Relaxed structures from a DFT study of F on C's site next to a vacancy of C in SiC (P63mc)

They can include metastable forms and reference structures, such as a clean host or a free molecule. Learned potentials proposed many of the starting structures, and made any amorphous part.

A periodic cell (C198FSi200, charge +1), relaxed in r2SCAN:
399
Lattice="15.3894 0 0 -7.6947 13.3276 0 0 0 20.1543" pbc="T T T"
Si 12.307 0.003 0
Si 1.539 2.658 -0.002
Si 7.689 2.669 0
Si 13.855 2.654 -0.001
Si 3.09 10.664 -0.001
Si 6.176 10.661 0.011
Si -7.684 13.311 0.011
C -4.589 7.951 1.791
Si -4.632 9.782 1.836
C -3.024 10.661 1.792
C 9.208 0.008 1.888
C 12.268 0.025 1.891
C 15.324 0.033 1.899
C 4.595 2.646 1.889
C 1.527 2.655 1.891
C 7.678 2.675 1.892
C 10.753 2.684 1.888
C 13.833 2.676 1.891
C -3.078 5.335 1.883
C 0.002 5.327 1.887
C 3.078 5.331 1.888
C 6.161 5.36 1.889
C 9.227 5.365 1.889
C -1.528 7.991 1.874
C 1.544 7.997 1.887
C 4.62 8.013 1.891
C 7.742 8.118 1.888
C -0.003 10.66 1.883
C 3.06 10.672 1.89
C 6.095 10.703 1.899
C -4.699 13.226 1.888
C -1.572 13.317 1.889
Si 3.042 1.735 2.52
Si -0.024 1.795 2.525
Si 6.139 1.77 2.516
Si 9.216 1.787 2.517
Si 12.288 1.798 2.52
Si -1.544 4.449 2.516
Si 1.54 4.438 2.518
Si 4.612 4.445 2.519
Si 7.693 4.461 2.516
Si 10.764 4.463 2.514
Si -3.068 7.116 2.495
Si 0.008 7.103 2.513
Si 3.083 7.109 2.518
Si 6.174 7.16 2.519
Si 9.251 7.162 2.5
Si -1.54 9.761 2.495
Si 1.531 9.774 2.516
Si 4.589 9.786 2.525
Si -3.115 12.397 2.5
Si -0.022 12.437 2.514
Si 3.048 12.45 2.52
Si 6.093 12.475 2.524
Si 7.655 9.954 2.567
Si -6.332 12.383 2.567
F -5.207 10.115 3.32
C -0.016 1.789 4.422
C 3.066 1.759 4.415
C 6.138 1.763 4.413
C 9.221 1.785 4.414
C 12.294 1.792 4.417
C 1.539 4.439 4.415
C 4.616 4.443 4.414
C -1.546 4.456 4.414
C 7.698 4.465 4.413
C 10.766 4.462 4.412
C -3.076 7.134 4.403
C 0.005 7.105 4.412
C 3.081 7.11 4.415
C 6.166 7.128 4.415
C 9.267 7.189 4.41
C -1.561 9.759 4.403
C 1.524 9.774 4.414
C 4.599 9.782 4.422
C -3.131 12.37 4.41
C -0.02 12.435 4.412
C 3.056 12.447 4.417
C 6.126 12.456 4.424
C 7.669 9.802 4.458
C -6.193 12.447 4.458
Si 9.214 0.007 5.039
Si 12.282 0.017 5.046
Si 1.532 2.664 5.042
Si 4.607 2.662 5.035
Si 7.685 2.671 5.037
Si 10.757 2.679 5.039
Si 13.832 2.679 5.044
Si 0.001 5.33 5.039
Si 3.077 5.332 5.039
Si 6.154 5.342 5.035
Si 12.302 5.342 5.04
Si 9.244 5.364 5.038
Si -1.526 7.989 5.037
Si 1.54 7.997 5.039
Si 4.614 8.003 5.042
Si 7.695 8.015 5.05
Si -0.014 10.665 5.04
Si 3.057 10.672 5.044
Si -4.633 13.319 5.05
Si -1.562 13.303 5.038
Si 15.343 0.026 5.067
Si -4.568 8.029 5.119
Si -3.082 10.604 5.119
Si 6.111 10.689 5.067
Si 9.093 10.743 5.161
C 9.22 0.005 6.927
C 12.296 0.009 6.934
C 15.37 0.009 6.947
C 1.533 2.665 6.93
C 4.608 2.666 6.924
C 7.685 2.672 6.924
C 10.762 2.675 6.927
C 13.84 2.673 6.931
C -3.083 5.34 6.928
C -0.002 5.332 6.927
C 3.075 5.333 6.927
C 6.151 5.339 6.924
C 9.23 5.346 6.926
C -1.541 7.998 6.929
C 1.537 7.998 6.927
C 4.614 8.002 6.93
C 7.694 8.007 6.935
C -0.01 10.663 6.928
C 3.067 10.668 6.931
C 6.139 10.674 6.947
C -4.626 13.323 6.935
C -1.554 13.323 6.926
C -4.613 8 6.978
C -3.079 10.657 6.978
C 9.226 10.666 6.985
Si 1.53 0.893 7.569
Si 4.61 0.892 7.562
Si 7.683 0.893 7.556
Si 10.757 0.897 7.562
Si 13.831 0.9 7.572
Si -0.006 3.557 7.561
Si 3.072 3.556 7.56
Si 6.147 3.559 7.555
Si 9.224 3.562 7.556
Si 12.303 3.56 7.561
Si -1.539 6.22 7.562
Si 1.537 6.221 7.559
Si 4.612 6.223 7.56
Si 7.688 6.224 7.562
Si 10.77 6.214 7.576
Si -3.068 8.88 7.599
Si 0 8.885 7.562
Si 3.073 8.889 7.561
Si 6.147 8.89 7.569
Si 9.227 8.877 7.593
Si -4.613 11.561 7.593
Si -1.535 11.556 7.576
Si 1.53 11.556 7.561
Si 4.597 11.562 7.572
Si 7.662 11.569 7.594
C 6.151 3.557 9.45
C 1.534 0.889 9.459
C 4.612 0.89 9.455
C 7.688 0.892 9.45
C 10.765 0.893 9.455
C 13.842 0.892 9.462
C -0.004 3.554 9.455
C 3.074 3.555 9.454
C 9.228 3.558 9.45
C 12.307 3.556 9.454
C -1.54 6.22 9.455
C 1.537 6.221 9.453
C 4.614 6.223 9.454
C 7.691 6.223 9.455
C 10.771 6.217 9.464
C -3.075 8.883 9.476
C 0 8.886 9.455
C 3.076 8.888 9.455
C 6.153 8.889 9.459
C 9.232 8.886 9.472
C -4.618 11.552 9.473
C -1.538 11.554 9.464
C 1.535 11.554 9.454
C 4.609 11.556 9.462
C 7.687 11.555 9.473
Si 3.075 0.005 10.087
Si 6.154 0.004 10.081
Si 9.228 0.003 10.078
Si 12.303 0.005 10.085
Si 15.383 0.008 10.089
Si 1.535 2.668 10.081
Si 4.614 2.669 10.077
Si 7.69 2.669 10.075
Si 10.767 2.669 10.078
Si 13.846 2.669 10.082
Si -3.078 5.33 10.082
Si 0 5.331 10.078
Si 3.076 5.332 10.078
Si 6.152 5.332 10.077
Si 9.229 5.331 10.081
Si -4.616 7.993 10.09
Si -1.533 7.993 10.086
Si 1.539 7.997 10.078
Si 4.613 7.998 10.081
Si 7.689 7.996 10.087
Si -3.074 10.664 10.09
Si 0.001 10.663 10.082
Si 3.073 10.664 10.082
Si 6.146 10.664 10.089
Si 9.23 10.664 10.092
C -0.002 0.001 11.972
C 3.077 0.002 11.97
C 6.156 0.002 11.966
C 9.233 0.001 11.965
C 12.31 0.001 11.971
C -1.539 2.665 11.969
C 1.537 2.665 11.968
C 4.617 2.667 11.964
C 7.694 2.666 11.962
C 10.771 2.666 11.965
C -3.076 5.328 11.967
C 0.002 5.329 11.965
C 3.078 5.331 11.966
C 6.155 5.331 11.964
C 9.232 5.33 11.966
C -4.615 7.994 11.971
C -1.534 7.994 11.968
C 1.541 7.996 11.965
C 4.616 7.998 11.967
C 7.693 7.996 11.969
C -6.156 10.663 11.973
C -3.075 10.662 11.971
C 0.004 10.662 11.967
C 3.079 10.663 11.969
C 6.154 10.663 11.972
Si 0 1.776 12.603
Si 3.078 1.781 12.596
Si 6.156 1.779 12.595
Si 9.232 1.778 12.596
Si 12.31 1.778 12.6
Si -1.536 4.44 12.597
Si 1.541 4.442 12.598
Si 4.617 4.443 12.596
Si 7.693 4.442 12.595
Si 10.773 4.441 12.596
Si -3.073 7.104 12.594
Si 0.005 7.105 12.597
Si 3.079 7.107 12.598
Si 6.153 7.106 12.596
Si 9.233 7.105 12.596
Si -4.615 9.772 12.596
Si -1.533 9.771 12.594
Si 1.543 9.772 12.597
Si 4.617 9.774 12.603
Si 7.693 9.773 12.6
Si -6.156 12.441 12.6
Si -3.076 12.441 12.596
Si 0.001 12.44 12.596
Si 3.077 12.44 12.6
Si 6.154 12.44 12.604
C 0.004 1.77 14.499
C 3.081 1.78 14.487
C 6.157 1.779 14.488
C 9.234 1.777 14.491
C 12.313 1.776 14.494
C -1.532 4.436 14.49
C 1.543 4.439 14.492
C 4.619 4.441 14.492
C 7.694 4.44 14.488
C 10.775 4.44 14.489
C -3.068 7.101 14.484
C 0.009 7.103 14.489
C 3.083 7.106 14.492
C 6.155 7.104 14.487
C 9.235 7.104 14.486
C -4.61 9.77 14.485
C -1.528 9.769 14.484
C 1.548 9.77 14.49
C 4.624 9.774 14.499
C 7.697 9.772 14.491
C -6.153 12.438 14.491
C -3.074 12.44 14.486
C 0.003 12.438 14.489
C 3.08 12.438 14.494
C 6.159 12.438 14.499
Si 3.082 0.004 15.103
Si 6.159 0.003 15.107
Si 9.235 0 15.114
Si 12.313 -0.001 15.118
Si -1.535 2.66 15.117
Si 1.543 2.663 15.116
Si 4.619 2.665 15.114
Si 7.695 2.665 15.114
Si 10.774 2.664 15.114
Si -3.07 5.324 15.105
Si 0.006 5.326 15.113
Si 3.082 5.329 15.115
Si 6.157 5.329 15.114
Si 9.233 5.327 15.107
Si -4.608 7.988 15.096
Si -1.529 7.991 15.104
Si 1.546 7.994 15.113
Si 4.621 7.995 15.116
Si 7.693 7.991 15.103
Si -6.151 10.659 15.104
Si -3.067 10.659 15.096
Si 0.01 10.659 15.105
Si 3.084 10.661 15.117
Si 6.165 10.662 15.124
Si -7.69 13.319 15.124
C 3.082 0.006 16.985
C 6.16 0.004 16.994
C 9.236 0 17.004
C -1.532 2.655 17.006
C 1.543 2.66 17.006
C 4.619 2.664 17.006
C 7.695 2.665 17.004
C 10.774 2.663 17.004
C -3.065 5.318 16.99
C 0.008 5.324 17.002
C 3.083 5.328 17.005
C 6.159 5.33 17.006
C 9.232 5.325 16.994
C -4.602 7.98 16.978
C -1.525 7.988 16.991
C 1.548 7.993 17.002
C 4.623 7.996 17.006
C 7.692 7.99 16.985
C -6.138 10.652 16.989
C -3.056 10.658 16.978
C 0.018 10.658 16.99
C 3.09 10.662 17.006
C 6.175 10.663 17.022
C -7.686 13.311 17.022
C 4.621 13.325 17.008
Si 1.544 0.883 17.634
Si 4.617 0.886 17.63
Si 7.696 0.89 17.632
Si 10.774 0.887 17.634
Si 13.857 0.878 17.639
Si 0.004 3.548 17.634
Si 12.318 3.544 17.63
Si 3.08 3.551 17.635
Si 6.156 3.554 17.636
Si 9.233 3.552 17.632
Si -1.531 6.212 17.624
Si 1.545 6.216 17.632
Si 4.62 6.219 17.635
Si 7.697 6.22 17.63
Si 10.782 6.196 17.601
Si -3.064 8.877 17.597
Si 0.011 8.882 17.624
Si 3.086 8.884 17.634
Si 6.163 8.883 17.634
Si 9.242 8.864 17.585
Si -4.594 11.554 17.585
Si -1.514 11.554 17.601
Si 1.551 11.55 17.63
Si 4.629 11.55 17.639
Si 7.73 11.53 17.662
C 1.54 0.879 19.533
C 4.61 0.883 19.534
C 7.692 0.893 19.531
C 10.77 0.89 19.531
C 13.859 0.87 19.536
C 0.002 3.546 19.531
C 12.318 3.538 19.528
C 3.076 3.551 19.532
C 6.151 3.557 19.535
C 9.228 3.554 19.531
C -1.532 6.211 19.522
C 1.543 6.217 19.529
C 4.618 6.223 19.532
C 7.697 6.228 19.534
C 10.788 6.168 19.486
C 9.255 8.823 19.451
C -3.062 8.876 19.491
C 0.011 8.883 19.522
C 3.086 8.887 19.531
C 6.165 8.889 19.533
C -4.552 11.563 19.451
C -1.487 11.564 19.486
C 1.556 11.553 19.528
C 4.637 11.553 19.536
C 7.778 11.503 19.604
Si 6.155 0.001 20.146
Si -3.065 5.312 20.142
Si 0.006 5.325 20.149
Si 9.232 5.331 20.146
Si 10.791 7.925 20.053
Si -1.526 7.989 20.135
Si 1.547 7.995 20.149
Si 7.711 8.015 20.139
Si -5.982 10.561 20.13
Si -3.006 10.682 20.053
Si 0.023 10.661 20.142
Si -4.625 13.304 20.139
Si 9.23 0.003 20.151
Si 4.611 2.661 20.152
Si 10.768 2.667 20.151
Si 3.08 5.33 20.151
Si 6.157 5.338 20.152
Si 4.623 8 20.152

A periodic cell (C198FSi200, net moment 1 μB), relaxed in r2SCAN:
399
Lattice="15.3894 0 0 -7.6947 13.3276 0 0 0 20.1543" pbc="T T T"
Si 9.238 0.019 0.001
Si 12.31 0.017 0.001
Si -1.547 2.688 0.006
Si 7.702 2.697 0
Si 10.773 2.697 0.012
Si -0.004 5.344 0.005
Si 3.074 5.34 0.002
Si 6.152 5.344 0.003
Si -3.091 5.388 0.034
Si 9.238 5.385 0.022
Si -1.533 8.014 0.014
Si 1.541 8.005 0.003
Si 4.607 8.007 0.001
Si -4.665 8.151 0.033
Si 3.079 10.674 -0.002
F -3.171 11.116 1.563
C 9.254 10.559 1.847
C 3.062 0.011 1.865
C 6.173 0.02 1.874
C 9.237 0.013 1.891
C 12.314 0.011 1.89
C -1.539 2.674 1.893
C 1.534 2.663 1.883
C 4.613 2.663 1.886
C 7.706 2.688 1.89
C 10.775 2.695 1.901
C 0.011 5.315 1.894
C 3.075 5.326 1.891
C 6.145 5.328 1.893
C -3.089 5.396 1.921
C 9.241 5.384 1.91
C -1.47 7.951 1.894
C 1.553 7.995 1.892
C 4.593 7.996 1.889
C 7.609 7.985 1.884
C 0.031 10.674 1.885
C 3.088 10.67 1.887
C 6.147 10.664 1.882
C -7.676 13.3 1.884
Si -4.755 8.912 2.322
Si 0.004 1.76 2.518
Si 3.062 1.788 2.515
Si 6.169 1.808 2.52
Si 9.243 1.794 2.524
Si 12.311 1.789 2.523
Si 1.54 4.431 2.523
Si 4.613 4.44 2.521
Si -1.546 4.463 2.533
Si 7.7 4.469 2.53
Si 10.775 4.485 2.541
Si 0.039 7.079 2.531
Si 3.077 7.104 2.523
Si 6.118 7.104 2.521
Si 1.568 9.769 2.524
Si 4.62 9.772 2.518
Si 7.691 9.755 2.497
Si -6.13 12.341 2.501
Si 0.015 12.443 2.525
Si 3.085 12.445 2.52
Si 6.159 12.433 2.513
Si -3.083 12.631 2.523
Si -3.059 7.213 2.629
Si 9.152 7.165 2.602
Si -1.336 9.634 2.609
C -4.608 9.657 4.345
C 0.008 1.752 4.413
C 3.08 1.752 4.408
C 6.155 1.758 4.412
C 9.236 1.771 4.419
C 12.315 1.769 4.418
C -1.529 4.422 4.427
C 1.545 4.423 4.418
C 4.615 4.426 4.416
C 7.688 4.425 4.424
C 10.774 4.44 4.437
C 0.019 7.086 4.427
C 3.08 7.095 4.419
C 6.142 7.093 4.42
C -1.498 9.731 4.45
C 7.691 9.745 4.401
C 1.552 9.764 4.418
C 4.62 9.763 4.415
C -6.143 12.391 4.395
C -3.075 12.391 4.357
C 0.008 12.424 4.415
C 3.083 12.433 4.415
C 6.159 12.425 4.409
C -3.034 7.07 4.507
C 9.195 7.062 4.493
Si 1.541 2.646 5.038
Si 4.615 2.65 5.037
Si 13.859 2.647 5.04
Si 7.694 2.652 5.042
Si 10.777 2.661 5.045
Si 0.008 5.311 5.048
Si 3.079 5.318 5.041
Si 6.152 5.32 5.043
Si 1.548 7.984 5.047
Si 4.615 7.987 5.043
Si -3.102 10.578 4.965
Si 6.166 10.645 5.031
Si 9.265 10.59 4.983
Si 3.089 10.655 5.041
Si -4.626 13.293 5.019
Si -1.532 13.303 5.028
Si 1.548 13.322 5.04
Si 4.625 13.319 5.037
Si 7.708 13.295 5.024
Si -3.061 5.305 5.071
Si 9.221 5.305 5.071
Si 10.773 7.947 5.07
Si -1.512 7.954 5.09
Si 7.68 7.977 5.061
Si 0.023 10.649 5.059
C 1.543 2.65 6.926
C 13.857 2.649 6.93
C 4.617 2.651 6.924
C 7.694 2.65 6.93
C 10.775 2.652 6.935
C 0.005 5.316 6.937
C 3.079 5.32 6.93
C 6.155 5.319 6.932
C 1.544 7.988 6.935
C 4.616 7.988 6.932
C 7.686 7.985 6.946
C -3.079 10.636 6.886
C 6.159 10.649 6.923
C 9.243 10.632 6.9
C 0.009 10.652 6.938
C 3.083 10.654 6.93
C -4.61 13.304 6.908
C -1.543 13.308 6.913
C 1.542 13.318 6.928
C 4.622 13.317 6.926
C 7.704 13.308 6.916
C 9.232 5.306 6.955
C 12.317 5.305 6.956
C -1.523 7.981 6.963
C 10.773 7.966 6.957
Si 1.544 0.87 7.547
Si 4.616 0.873 7.547
Si -4.614 11.522 7.533
Si -1.546 11.529 7.541
Si 7.708 11.528 7.54
Si 7.694 0.874 7.554
Si 10.777 0.878 7.56
Si 13.859 0.872 7.553
Si 0.004 3.539 7.561
Si 3.079 3.543 7.557
Si 6.156 3.542 7.559
Si 9.235 3.536 7.571
Si 12.316 3.534 7.571
Si -1.535 6.201 7.577
Si 1.542 6.209 7.564
Si 4.618 6.211 7.561
Si 7.694 6.207 7.568
Si 10.774 6.195 7.578
Si -3.078 8.868 7.558
Si 0.009 8.875 7.574
Si 3.081 8.877 7.563
Si 6.155 8.877 7.565
Si 9.236 8.867 7.56
Si 1.546 11.544 7.563
Si 4.624 11.541 7.556
C 1.543 0.879 9.444
C 4.617 0.88 9.444
C 7.693 0.88 9.45
C -4.614 11.54 9.437
C -1.541 11.542 9.442
C 7.699 11.541 9.442
C 10.774 0.881 9.456
C 13.855 0.88 9.451
C 0.002 3.546 9.456
C 3.079 3.548 9.452
C 6.156 3.547 9.454
C 9.234 3.542 9.464
C 12.314 3.541 9.465
C -1.537 6.21 9.468
C 1.54 6.214 9.459
C 4.617 6.214 9.457
C 7.694 6.211 9.462
C 10.774 6.206 9.47
C -3.076 8.879 9.455
C 0.005 8.881 9.464
C 3.079 8.881 9.457
C 6.154 8.88 9.459
C 9.233 8.877 9.456
C 1.542 11.547 9.456
C 4.619 11.546 9.452
Si 1.541 2.657 10.073
Si 4.617 2.658 10.072
Si 7.694 2.658 10.079
Si 10.774 2.657 10.084
Si 13.853 2.656 10.08
Si 0.002 5.323 10.083
Si 3.079 5.325 10.078
Si 6.156 5.325 10.079
Si 9.233 5.322 10.085
Si 12.313 5.321 10.087
Si -1.538 7.991 10.08
Si 1.542 7.992 10.081
Si 4.617 7.992 10.079
Si 7.694 7.991 10.078
Si 10.773 7.989 10.077
Si -3.078 10.655 10.07
Si 0 10.659 10.075
Si 3.081 10.659 10.077
Si 6.158 10.658 10.072
Si 9.236 10.655 10.068
Si -4.615 13.317 10.064
Si -1.54 13.319 10.069
Si 1.54 13.323 10.077
Si 4.62 13.322 10.075
Si 7.698 13.318 10.068
C -0.001 0.001 11.959
C 3.078 0 11.956
C 6.156 0.001 11.96
C 9.234 0.002 11.966
C 12.312 0.002 11.965
C -1.539 2.665 11.97
C 1.538 2.665 11.963
C 4.617 2.665 11.962
C 7.694 2.666 11.968
C 10.773 2.666 11.973
C -3.078 5.33 11.975
C 0 5.33 11.971
C 3.077 5.33 11.967
C 6.155 5.329 11.968
C 9.233 5.33 11.973
C -4.617 7.997 11.967
C -1.539 7.997 11.968
C 1.539 7.996 11.969
C 4.615 7.996 11.966
C 7.693 7.996 11.966
C -6.156 10.663 11.959
C -3.078 10.664 11.96
C -0.001 10.665 11.965
C 3.078 10.664 11.966
C 6.155 10.664 11.962
Si -0.001 1.778 12.594
Si 3.077 1.778 12.588
Si 6.155 1.779 12.593
Si 9.234 1.78 12.6
Si 12.311 1.779 12.6
Si -1.54 4.443 12.603
Si 1.538 4.443 12.597
Si 4.616 4.443 12.595
Si 7.694 4.444 12.6
Si 10.772 4.444 12.604
Si -3.079 7.109 12.598
Si 0 7.109 12.597
Si 3.077 7.108 12.597
Si 6.153 7.108 12.594
Si 9.233 7.109 12.597
Si -4.617 9.776 12.589
Si -1.539 9.776 12.592
Si 1.539 9.775 12.594
Si 4.617 9.775 12.594
Si 7.693 9.775 12.589
Si -6.157 12.442 12.585
Si -3.078 12.442 12.587
Si 0 12.442 12.593
Si 3.078 12.442 12.595
Si 6.155 12.441 12.592
C -0.004 1.787 14.49
C 3.076 1.788 14.484
C 6.156 1.788 14.489
C 9.234 1.786 14.496
C 12.309 1.786 14.496
C 4.615 4.45 14.491
C -1.543 4.452 14.5
C 1.536 4.45 14.492
C 7.696 4.453 14.497
C 10.771 4.452 14.5
C -3.08 7.117 14.493
C -0.001 7.115 14.492
C 3.075 7.114 14.492
C 6.15 7.113 14.487
C 9.233 7.118 14.492
C -4.619 9.784 14.484
C -1.54 9.782 14.489
C 1.538 9.78 14.49
C 4.614 9.779 14.489
C 7.689 9.78 14.482
C 0 12.448 14.489
C 3.077 12.447 14.492
C 6.153 12.447 14.488
C -6.159 12.452 14.479
C -3.079 12.452 14.483
Si -0.004 0.01 15.108
Si 3.074 0.014 15.098
Si 6.156 0.013 15.104
Si 9.235 0.01 15.114
Si 12.31 0.009 15.116
Si -1.543 2.676 15.12
Si 1.535 2.675 15.111
Si 4.615 2.675 15.11
Si 7.696 2.678 15.117
Si 10.772 2.677 15.123
Si -3.082 5.344 15.126
Si -0.003 5.34 15.118
Si 3.075 5.338 15.115
Si 6.153 5.34 15.115
Si 9.235 5.345 15.124
Si -4.618 8.008 15.111
Si -1.539 8.004 15.111
Si 1.537 8.003 15.114
Si 4.613 8.003 15.113
Si 7.687 8.003 15.105
Si -6.163 10.674 15.094
Si -3.08 10.675 15.099
Si 0.001 10.67 15.107
Si 3.077 10.67 15.113
Si 6.152 10.67 15.109
C -0.007 0.016 16.996
C 3.072 0.022 16.987
C 6.159 0.022 16.995
C 9.235 0.015 17.005
C 12.308 0.015 17.005
C -1.546 2.684 17.01
C 1.534 2.681 17.001
C 4.615 2.68 17
C 7.698 2.686 17.008
C 10.771 2.685 17.014
C -0.005 5.346 17.008
C 3.074 5.342 17.005
C 6.152 5.343 17.005
C -3.086 5.357 17.019
C 9.237 5.357 17.017
C -4.62 8.025 17
C -1.538 8.01 17
C 1.535 8.008 17.005
C 4.61 8.006 17.001
C 7.681 8.006 16.986
C -3.08 10.688 16.993
C 0.003 10.674 16.998
C 3.075 10.674 17.002
C 6.148 10.674 16.996
C 9.22 10.682 16.974
Si 1.529 0.905 17.624
Si 4.614 0.905 17.621
Si 7.701 0.911 17.63
Si 10.773 0.908 17.64
Si 13.845 0.906 17.637
Si -0.006 3.569 17.636
Si 3.074 3.566 17.632
Si 6.154 3.569 17.634
Si 9.236 3.581 17.646
Si 12.307 3.581 17.65
Si -1.543 6.235 17.643
Si 1.535 6.231 17.637
Si 4.613 6.231 17.636
Si 7.69 6.236 17.636
Si -3.073 8.904 17.611
Si 0 8.897 17.634
Si 3.075 8.896 17.634
Si 6.148 8.897 17.63
Si 9.21 8.906 17.604
Si -4.643 11.574 17.589
Si -1.525 11.576 17.601
Si 1.542 11.566 17.633
Si 4.613 11.564 17.633
Si 7.683 11.567 17.624
Si 10.77 6.261 17.663
C 1.529 0.904 19.519
C 4.615 0.903 19.519
C 7.703 0.916 19.528
C 10.772 0.914 19.536
C 13.845 0.91 19.533
C -0.005 3.57 19.531
C 3.074 3.564 19.529
C 6.154 3.567 19.531
C 9.239 3.595 19.543
C 12.306 3.597 19.548
C -1.542 6.246 19.539
C 1.536 6.23 19.533
C 4.611 6.229 19.532
C 7.686 6.236 19.531
C -3.057 8.941 19.519
C 0.001 8.9 19.533
C 3.071 8.898 19.528
C 6.138 8.898 19.524
C 9.177 8.923 19.463
C -4.647 11.578 19.486
C -1.523 11.587 19.512
C 1.537 11.568 19.53
C 4.61 11.568 19.527
C 7.68 11.572 19.513
C 10.77 6.305 19.578
Si -3.087 10.727 19.913
Si 3.065 0.025 20.126
Si 6.165 0.039 20.133
Si 1.531 2.678 20.149
Si 4.614 2.681 20.149
Si 6.148 10.674 20.15
Si 9.202 10.659 20.145
Si 15.382 0.007 20.15
Si 7.674 8.011 20.152
Si 0.009 10.67 20.15
